Relaxed surfaces of YTa2O6 (Pmc21)

Miller indices refer to the conventional cell with roughly a = 7.8 Å, b = 5.4 Å, c = 5.5 Å. A slab's termination, or an adsorbate's site, needn't be the most stable one. Unless it was free, the lattice is the bulk crystal's, which may come from another functional.

A (210) slab (96 O, 32 Ta and 16 Y atoms), relaxed in r2SCAN:
144
Lattice="5.507 0 0 0 26.6624 0 0 0 29.4382" pbc="T T F"
O 1.353 9.88 7.527
O 1.353 23.211 7.527
Ta 2.704 10.957 8.309
Ta 2.704 24.288 8.309
O 4.298 9.998 8.384
O 4.298 23.329 8.384
O 2.739 12.752 8.933
O 2.739 26.084 8.933
Ta 0.46 9.397 9.168
Ta 0.46 22.728 9.168
Y 0.414 5.873 9.436
Y 0.414 19.204 9.436
O 1.578 7.853 9.478
O 1.578 21.184 9.478
O 2.553 5.374 9.605
O 2.553 18.705 9.605
O 4.461 7.524 9.818
O 4.461 20.855 9.818
O 1.668 1.882 10.337
O 1.668 15.213 10.337
O 5.251 4.204 10.545
O 5.251 17.536 10.545
Ta 2.753 0.345 10.611
O 4.225 1.509 10.562
Ta 2.753 13.676 10.611
O 4.225 14.84 10.562
Y 3.087 3.579 10.814
Ta 2.94 7.059 10.794
Y 3.087 16.91 10.814
Ta 2.94 20.39 10.794
O 0.129 10.145 10.942
O 0.129 23.476 10.942
O 1.011 12.81 11.303
O 1.011 26.141 11.303
O 1.042 6.278 11.571
O 1.042 19.61 11.571
O 3.756 12.281 11.677
O 3.756 25.612 11.677
O 3.772 5.814 12.011
O 3.772 19.145 12.011
O 2.832 8.512 12.075
O 2.832 21.843 12.075
Y 0.279 1.597 12.154
Ta 5.477 11.5 12.214
Y 0.279 14.928 12.154
Ta 5.477 24.831 12.214
Ta 5.505 4.963 12.459
Ta 5.505 18.295 12.459
O 1.536 3.63 12.6
O 1.536 16.962 12.6
O 2.534 1.121 12.709
O 2.534 14.452 12.709
O 4.299 3.284 12.86
O 4.299 16.616 12.86
O 1.498 10.935 13.419
O 1.498 24.266 13.419
O 4.276 10.594 13.668
O 5.301 13.137 13.659
O 4.276 23.925 13.668
O 5.301 26.468 13.659
Ta 2.73 9.261 13.809
Ta 2.73 22.592 13.809
Y 3.017 12.672 13.945
Y 3.017 26.003 13.945
Ta 2.721 2.749 14.058
Ta 2.721 16.08 14.058
O 0.069 5.672 14.236
O 0.069 19.003 14.236
O 1.05 8.439 14.392
O 1.05 21.77 14.392
O 1.063 1.979 14.747
O 3.817 7.949 14.691
O 1.063 15.311 14.747
O 3.817 21.281 14.691
O 3.803 1.49 15.047
O 3.803 14.821 15.047
O 2.822 4.257 15.202
O 2.822 17.588 15.202
Ta 5.474 7.18 15.381
Ta 5.474 20.511 15.381
Y 0.264 10.588 15.494
Y 0.264 23.919 15.494
Ta 5.484 0.668 15.629
Ta 5.484 13.999 15.629
O 2.548 10.123 15.779
O 1.522 12.666 15.771
O 2.548 23.455 15.779
O 1.522 25.997 15.771
O 4.251 12.325 16.019
O 4.251 25.656 16.019
O 1.546 6.644 16.578
O 1.546 19.976 16.578
O 5.288 8.808 16.729
O 5.288 22.139 16.729
O 4.29 6.298 16.838
O 4.29 19.63 16.838
Ta 2.752 4.965 16.979
Ta 2.752 18.297 16.979
Ta 2.723 11.76 17.225
Ta 2.723 25.091 17.225
Y 3.033 8.332 17.284
Y 3.033 21.664 17.284
O 0.078 1.417 17.363
O 1.019 4.115 17.428
O 0.078 14.748 17.363
O 1.019 17.446 17.428
O 1.002 10.979 17.761
O 1.002 24.31 17.761
O 3.796 3.65 17.868
O 3.796 16.982 17.868
O 3.765 10.45 18.135
O 3.765 23.781 18.135
O 2.883 13.115 18.497
O 2.883 26.446 18.497
Ta 0.186 2.87 18.645
Y 0.334 6.35 18.625
Ta 0.186 16.201 18.645
Y 0.334 19.681 18.625
Ta 0 9.584 18.827
Ta 0 22.915 18.827
O 2.497 5.724 18.893
O 1.471 8.42 18.877
O 2.497 19.056 18.893
O 1.471 21.752 18.877
O 4.421 8.047 19.101
O 4.421 21.378 19.101
O 1.708 2.405 19.621
O 1.708 15.736 19.621
O 5.306 4.555 19.834
O 5.306 17.886 19.834
O 4.331 2.076 19.961
Y 3.167 4.056 20.002
O 4.331 15.407 19.961
Y 3.167 17.387 20.002
Ta 3.214 0.532 20.27
Ta 3.214 13.863 20.27
O 5.493 10.508 20.505
O 5.493 23.839 20.505
Ta 5.458 12.303 21.129
O 1.545 13.262 21.054
Ta 5.458 25.634 21.129
O 1.545 26.593 21.054
O 4.106 0.049 21.911
O 4.106 13.38 21.911

A (011) slab (72 O, 24 Ta and 12 Y atoms), relaxed in r2SCAN with the first 36 atoms held:
108
Lattice="7.6782 0 0 0 15.9005 0 0 0 25.2283" pbc="T T F"
O 3.371 1.445 11.488
O 6.498 2.12 11.51
O 6.498 5.83 11.51
O 3.371 6.506 11.488
O 3.371 9.395 11.488
O 6.498 10.07 11.51
O 6.498 13.78 11.51
O 3.371 14.456 11.488
Y 1.41 0 11.694
Y 5.2 0 11.745
Y 1.41 7.95 11.694
Y 5.2 7.95 11.745
O 7.202 0 12.951
O 1.213 2.12 12.998
O 1.213 5.83 12.998
O 7.202 7.95 12.951
O 1.213 10.07 12.998
O 1.213 13.78 12.998
O 3.451 3.975 13.227
O 3.451 11.925 13.227
Ta 3.133 2.112 13.441
Ta 6.996 2.112 13.416
Ta 3.133 5.838 13.441
Ta 6.996 5.838 13.416
Ta 3.133 10.063 13.441
Ta 6.996 10.063 13.416
Ta 3.133 13.788 13.441
Ta 6.996 13.788 13.416
O 2.673 0 13.66
O 5.05 1.445 13.71
O 6.791 3.975 13.741
O 5.05 6.506 13.71
O 2.673 7.95 13.66
O 5.05 9.395 13.71
O 6.791 11.925 13.741
O 5.05 14.456 13.71
O 2.719 1.693 7.714
O 2.719 6.258 7.714
O 2.719 9.643 7.714
O 2.719 14.208 7.714
O 7.108 1.369 7.809
O 7.108 6.582 7.809
O 7.108 9.319 7.809
O 7.108 14.532 7.809
Y 1.262 0 8.003
Y 5.281 0 8.048
Y 1.262 7.95 8.003
Y 5.281 7.95 8.048
O 5.038 2.178 9.169
O 5.038 5.772 9.169
O 5.038 10.129 9.169
O 5.038 13.722 9.169
O 3.535 0 9.434
O 7.326 3.975 9.362
O 3.535 7.95 9.434
O 7.326 11.925 9.362
Ta 3.142 2.084 9.483
Ta 3.142 5.866 9.483
Ta 3.142 10.034 9.483
Ta 3.142 13.817 9.483
Ta 6.965 2.125 9.58
Ta 6.965 5.825 9.58
Ta 6.965 10.075 9.58
Ta 6.965 13.775 9.58
O 2.867 3.975 9.715
O 2.867 11.925 9.715
O 6.474 0 9.942
O 1.167 1.444 9.901
O 1.167 6.507 9.901
O 6.474 7.95 9.942
O 1.167 9.394 9.901
O 1.167 14.457 9.901
O 7.329 1.578 15.281
O 2.839 2.124 15.325
O 2.839 5.826 15.325
O 7.329 6.373 15.281
O 7.329 9.528 15.281
O 2.839 10.074 15.325
O 2.839 13.777 15.325
O 7.329 14.323 15.281
Y 5.397 0 15.688
Y 5.397 7.95 15.688
Y 1.471 0 15.776
Y 1.471 7.95 15.776
O 3.44 0 16.803
O 3.44 7.95 16.803
O 5.233 2.021 16.989
O 5.233 5.929 16.989
O 5.233 9.972 16.989
O 5.233 13.879 16.989
O 7.078 0 17.228
Ta 3.327 2.264 17.217
Ta 3.327 5.686 17.217
O 7.078 7.95 17.228
Ta 3.327 10.214 17.217
Ta 3.327 13.636 17.217
Ta 7.212 2.159 17.289
Ta 7.212 5.792 17.289
Ta 7.212 10.109 17.289
Ta 7.212 13.742 17.289
O 1.42 1.802 17.489
O 1.42 6.148 17.489
O 1.42 9.753 17.489
O 1.42 14.098 17.489
O 7.153 3.975 17.965
O 7.153 11.925 17.965
O 3.323 3.975 18.106
O 3.323 11.925 18.106

A (110) slab (72 O, 24 Ta and 12 Y atoms), relaxed in r2SCAN:
108
Lattice="5.507 0 0 0 19.1661 0 0 0 28.449" pbc="T T F"
O 3.072 1.631 7.96
O 3.072 11.215 7.96
Ta 2.621 9.426 8.319
Ta 2.621 19.009 8.319
O 5.311 6.243 8.422
O 5.311 15.826 8.422
O 0.895 8.841 8.527
O 0.895 18.424 8.527
O 1.732 4.007 8.945
Y 3.194 5.673 8.894
O 1.732 13.591 8.945
Y 3.194 15.256 8.894
O 3.683 8.129 9.085
O 3.683 17.712 9.085
O 4.282 3.779 9.333
O 4.282 13.362 9.333
Ta 2.82 2.592 9.631
Ta 2.82 12.175 9.631
Ta 0.056 7.51 9.736
Ta 0.056 17.093 9.736
O 1.615 6.491 10.458
O 1.615 16.074 10.458
O 1.095 2.054 10.621
O 1.095 11.637 10.621
Y 0.366 4.352 10.763
Y 0.366 13.935 10.763
O 4.362 6.229 10.862
O 4.362 15.812 10.862
O 3.839 1.734 11.135
O 3.839 11.317 11.135
O 0.034 8.965 11.194
O 0.034 18.548 11.194
O 2.593 4.155 11.424
O 2.593 13.738 11.424
Ta 0.023 1.088 11.89
Ta 0.023 10.671 11.89
Ta 2.781 6.115 12.143
Ta 2.781 15.699 12.143
O 5.36 3.195 12.743
O 2.853 7.924 12.745
O 5.36 12.778 12.743
O 2.853 17.507 12.745
O 1.114 5.603 13.045
O 1.114 15.186 13.045
Y 3.078 2.841 13.141
Y 3.078 12.424 13.141
O 1.555 1.024 13.216
O 1.555 10.607 13.216
O 3.867 5.267 13.502
O 3.867 14.85 13.502
O 4.348 0.794 13.571
O 4.348 10.377 13.571
Ta 2.779 9.183 14.175
Ta 2.779 18.766 14.175
Ta 0.026 4.629 14.274
Ta 0.026 14.212 14.274
O 1.595 3.436 14.878
O 1.113 8.545 14.947
O 1.595 13.019 14.878
O 1.113 18.128 14.947
O 4.309 3.205 15.233
O 4.309 12.788 15.233
Y 0.324 1.389 15.308
Y 0.324 10.972 15.308
O 3.867 8.209 15.404
O 3.867 17.792 15.404
O 2.607 1.035 15.706
O 0.1 5.888 15.704
O 2.607 10.618 15.706
O 0.1 15.471 15.704
Ta 0.027 7.697 16.306
Ta 0.027 17.28 16.306
Ta 2.776 3.141 16.559
Ta 2.776 12.724 16.559
O 5.346 0.075 17.025
O 5.346 9.658 17.025
O 1.085 2.495 17.313
O 2.787 4.847 17.255
O 1.085 12.079 17.313
O 2.787 14.43 17.255
O 1.609 7.583 17.587
O 1.609 17.166 17.587
Y 3.12 9.46 17.686
Y 3.12 19.043 17.686
O 3.849 2.175 17.828
O 3.849 11.758 17.828
O 4.368 7.321 17.991
O 4.368 16.904 17.991
Ta 2.81 6.302 18.713
Ta 2.81 15.885 18.713
Ta 0.066 1.637 18.818
Ta 0.066 11.221 18.818
O 1.529 0.45 19.116
O 1.529 10.033 19.116
O 0.929 5.683 19.363
O 0.929 15.266 19.363
O 4.486 0.222 19.504
O 4.486 9.805 19.504
Y 0.44 8.139 19.555
Y 0.44 17.722 19.555
O 3.648 4.971 19.922
O 3.648 14.554 19.922
O 2.557 7.569 20.027
O 2.557 17.152 20.027
Ta 5.374 4.386 20.13
Ta 5.374 13.97 20.13
O 0.318 2.598 20.489
O 0.318 12.181 20.489

A (111) slab (72 O, 24 Ta and 12 Y atoms), relaxed in r2SCAN with the first 36 atoms held:
108
Lattice="7.6782 0 0 -0.2212 17.656 0 0 0 25.0853" pbc="T T F"
O 2.673 3.299 11.106
O 6.402 12.127 11.106
O 1.213 5.496 11.432
O 4.941 14.324 11.432
O 2.769 0.656 11.704
O 6.498 9.484 11.704
O 5.05 4.578 11.779
Ta 3.133 5.296 11.827
Ta 6.996 5.307 11.805
O 1.1 13.406 11.779
Ta 3.046 14.135 11.805
Ta 6.861 14.124 11.827
O 7.32 1.274 11.978
O 3.371 10.102 11.978
O 3.451 7.067 12.444
O 7.18 15.895 12.444
Y 1.472 2.463 12.837
Y 5.36 2.485 12.792
Y 1.41 11.313 12.792
Y 5.2 11.291 12.837
O 6.791 6.844 12.907
O 2.841 15.672 12.907
O 5.162 0.009 13.044
O 1.213 8.837 13.044
O 7.32 3.876 13.233
O 3.371 12.704 13.233
Ta 3.133 8.652 13.446
Ta 6.996 8.662 13.424
Ta 3.046 17.49 13.424
Ta 6.861 17.48 13.446
O 2.769 4.475 13.547
O 6.498 13.303 13.547
O 3.473 1.939 13.923
O 7.202 10.767 13.923
O 1.322 0.308 13.979
O 5.05 9.136 13.979
O 6.405 5.248 7.635
O 2.455 14.076 7.635
O 6.486 2.416 8.334
O 4.864 7.331 8.261
O 2.536 11.244 8.334
O 0.914 16.159 8.261
O 1.166 6.324 8.444
O 4.894 15.152 8.444
Ta 6.848 6.837 8.451
Ta 2.898 15.665 8.451
O 3.344 2.941 8.633
O 7.073 11.769 8.633
Ta 3.058 7.08 8.675
Ta 6.787 15.908 8.675
O 7.226 8.8 8.848
O 3.276 17.628 8.848
Y 5.259 4.065 9.139
Y 1.309 12.893 9.139
Y 1.486 4.114 9.339
Y 5.215 12.942 9.339
O 2.564 8.671 9.47
O 6.293 17.499 9.47
O 1.229 1.679 9.589
O 4.957 10.507 9.589
O 3.384 5.463 9.719
O 7.113 14.291 9.719
Ta 3.207 1.482 9.904
Ta 7.012 1.626 9.891
Ta 6.936 10.31 9.904
Ta 3.062 10.454 9.891
O 6.475 6.197 10.15
O 2.525 15.025 10.15
O 7.222 3.652 10.465
O 3.272 12.48 10.465
O 5.038 1.959 10.554
O 1.088 10.787 10.554
O 6.599 1.552 14.611
O 2.649 10.38 14.611
O 5.181 3.818 14.855
O 1.232 12.646 14.855
O 2.791 7.648 15.024
O 6.519 16.476 15.024
O 1.313 2.893 15.27
Ta 3.326 3.571 15.337
O 5.042 11.721 15.27
Ta 7.054 12.399 15.337
O 7.368 8.562 15.429
O 3.418 17.39 15.429
Ta 7.058 3.463 15.452
Ta 3.108 12.291 15.452
Y 1.714 0.791 16.275
O 7.44 5.07 16.339
Y 5.442 9.619 16.275
O 3.491 13.898 16.339
O 5.351 7.101 16.383
O 1.401 15.929 16.383
Y 5.523 0.802 16.522
O 3.171 5.075 16.472
Y 1.573 9.63 16.522
O 6.9 13.903 16.472
O 3.56 2.185 16.608
Ta 7.337 6.951 16.551
O 7.288 11.013 16.608
Ta 3.388 15.779 16.551
Ta 3.425 7.008 16.683
Ta 7.154 15.836 16.683
O 6.605 2.62 16.993
O 2.655 11.448 16.993
O 1.409 7.382 17.176
O 5.137 16.209 17.176
O 7.578 0.044 17.27
O 3.628 8.872 17.27
